Relaxed surfaces of CuMn2AlO6 (P-1)

Miller indices refer to the conventional cell with roughly a = 4.9 Å, b = 5.0 Å, c = 10.2 Å, alpha = 78.7°, beta = 79.6°, gamma = 61.7°. A slab's termination, or an adsorbate's site, needn't be the most stable one. Unless it was free, the lattice is the bulk crystal's, which may come from another functional.

A (001) slab with CO added as an adsorbate (4 Al, 1 C, 4 Cu, 8 Mn and 25 O atoms), relaxed in r2SCAN+U with the first 13 atoms held:
42
Lattice="5.0976 0 0 -0.096 8.5412 0 0 0 24.2142" pbc="T T F"
Cu 2.681 3.696 6.158
O 1.086 3.701 7.338
O 3.455 2.297 7.435
O 3.428 5.116 7.445
O 0.922 6.547 7.446
O 3.401 7.988 7.421
O 0.933 0.827 7.481
Al 4.32 6.539 8.256
Mn 4.342 0.843 8.381
Al 1.78 2.235 8.371
Mn 1.727 5.126 8.423
Mn 1.748 7.969 8.387
Mn 4.311 3.705 8.454
O 2.675 0.839 9.331
O 0.075 5.144 9.315
O 0.157 2.302 9.392
O 2.685 6.598 9.371
O -0.065 7.917 9.371
O 2.399 3.662 9.479
Cu 3.729 7.499 10.845
Cu 1.103 3.243 10.877
O 2.431 7.08 12.214
O 4.897 2.816 12.348
O 2.146 4.142 12.332
O 4.65 8.436 12.338
O 2.243 1.365 12.377
O 4.77 5.601 12.399
Mn 0.578 1.354 13.331
Mn 3.08 2.766 13.326
Mn 3.101 5.614 13.252
Mn 0.514 7.05 13.287
Al 3.017 8.496 13.38
Al 0.515 4.21 13.455
O 3.986 1.375 14.234
O 1.345 8.463 14.246
O 1.428 2.751 14.286
O 3.904 4.2 14.256
O 1.43 5.64 14.265
O 3.681 7.014 14.379
Cu 2.369 6.649 15.789
C 2.085 6.809 17.508
O 1.91 6.914 18.625

A (001) slab with H2O added as an adsorbate (4 Al, 4 Cu, 2 H, 8 Mn and 25 O atoms), relaxed in r2SCAN+U with the first 13 atoms held:
43
Lattice="5.0976 0 0 -0.096 8.5412 0 0 0 24.2142" pbc="T T F"
Cu 2.681 3.696 6.158
O 1.086 3.701 7.338
O 3.455 2.297 7.435
O 3.428 5.116 7.445
O 0.922 6.547 7.446
O 3.401 7.988 7.421
O 0.933 0.827 7.481
Al 4.32 6.539 8.256
Mn 4.342 0.843 8.381
Al 1.78 2.235 8.371
Mn 1.727 5.126 8.423
Mn 1.748 7.969 8.387
Mn 4.311 3.705 8.454
O 2.674 0.842 9.333
O 0.075 5.143 9.312
O 0.156 2.3 9.389
O 2.68 6.593 9.372
O -0.067 7.924 9.377
O 2.411 3.659 9.471
Cu 1.121 3.208 10.866
Cu 3.733 7.521 10.864
O 2.173 4.107 12.298
O 2.444 7.087 12.25
O 2.255 1.331 12.421
O 4.913 2.78 12.356
O 4.786 5.6 12.375
O 4.663 8.434 12.41
Mn 3.107 5.602 13.206
Mn 3.113 2.745 13.313
Mn 0.531 7.028 13.337
Mn 0.594 1.324 13.375
Al 0.537 4.198 13.398
Al 3.025 8.468 13.469
O 3.938 4.181 14.244
O 1.44 5.591 14.227
O 3.997 1.376 14.286
O 1.455 2.782 14.325
O 1.346 8.461 14.293
O 3.73 6.958 14.42
Cu 3.043 5.81 15.761
H 1.992 3.682 15.994
O 2.381 4.222 16.721
H 3.133 3.697 17.019

A (001) slab with H2O added as an adsorbate (4 Al, 4 Cu, 2 H, 8 Mn and 25 O atoms, net moment 2 μB), relaxed in r2SCAN+U with the first 13 atoms held:
43
Lattice="5.0976 0 0 -0.096 8.5412 0 0 0 24.2142" pbc="T T F"
Cu 2.681 3.696 6.158
O 1.086 3.701 7.338
O 3.455 2.297 7.435
O 3.428 5.116 7.445
O 0.922 6.547 7.446
O 3.401 7.988 7.421
O 0.933 0.827 7.481
Al 4.32 6.539 8.256
Mn 4.342 0.843 8.381
Al 1.78 2.235 8.371
Mn 1.727 5.126 8.423
Mn 1.748 7.969 8.387
Mn 4.311 3.705 8.454
O 2.674 0.837 9.336
O 0.076 5.146 9.316
O 0.158 2.293 9.391
O 2.683 6.601 9.375
O -0.075 7.914 9.38
O 2.39 3.665 9.481
Cu 3.671 7.527 10.831
Cu 1.12 3.248 10.875
O 2.352 7.138 12.21
O 4.96 2.858 12.283
O 4.572 8.484 12.323
O 2.141 1.405 12.412
O 2.043 4.206 12.379
O 4.689 5.676 12.381
Mn 3.019 5.663 13.235
Mn 0.461 1.358 13.291
Mn 3.055 2.813 13.303
Mn 0.422 7.109 13.304
Al 3.004 0.005 13.382
Al 0.413 4.292 13.406
O 3.926 1.381 14.228
O 3.85 4.287 14.244
O 1.356 5.708 14.279
O 1.234 8.516 14.258
O 1.116 2.834 14.45
O 3.588 7.061 14.381
H 0.906 2.682 15.378
Cu 2.341 6.535 15.774
O 2.307 6.84 17.505
H 2.862 6.262 18.039

A (001) slab (4 Al, 4 Cu, 8 Mn and 24 O atoms), relaxed in r2SCAN+U with the first 13 atoms held:
40
Lattice="5.0976 0 0 -0.096 8.5412 0 0 0 24.2142" pbc="T T F"
Cu 2.681 3.696 6.158
O 1.086 3.701 7.338
O 3.455 2.297 7.435
O 3.428 5.116 7.445
O 0.922 6.547 7.446
O 3.401 7.988 7.421
O 0.933 0.827 7.481
Al 4.32 6.539 8.256
Mn 4.342 0.843 8.381
Al 1.78 2.235 8.371
Mn 1.727 5.126 8.423
Mn 1.748 7.969 8.387
Mn 4.311 3.705 8.454
O 2.676 0.84 9.332
O 0.076 5.143 9.317
O 0.157 2.304 9.393
O 2.682 6.594 9.371
O -0.065 7.917 9.37
O 2.403 3.663 9.479
Cu 3.728 7.496 10.84
Cu 1.102 3.264 10.876
O 2.426 7.099 12.238
O 4.894 2.845 12.347
O 2.147 4.169 12.345
O 4.673 8.457 12.324
O 2.25 1.382 12.385
O 4.753 5.62 12.397
Mn 0.584 1.377 13.336
Mn 3.082 2.794 13.331
Mn 3.102 5.638 13.294
Mn 0.518 7.057 13.262
Al 3.049 8.527 13.345
Al 0.511 4.223 13.456
O 3.992 1.393 14.235
O 1.43 2.774 14.296
O 3.909 4.215 14.269
O 1.401 5.646 14.27
O 1.375 8.465 14.28
O 3.743 7.061 14.377
Cu 2.146 7.069 15.56
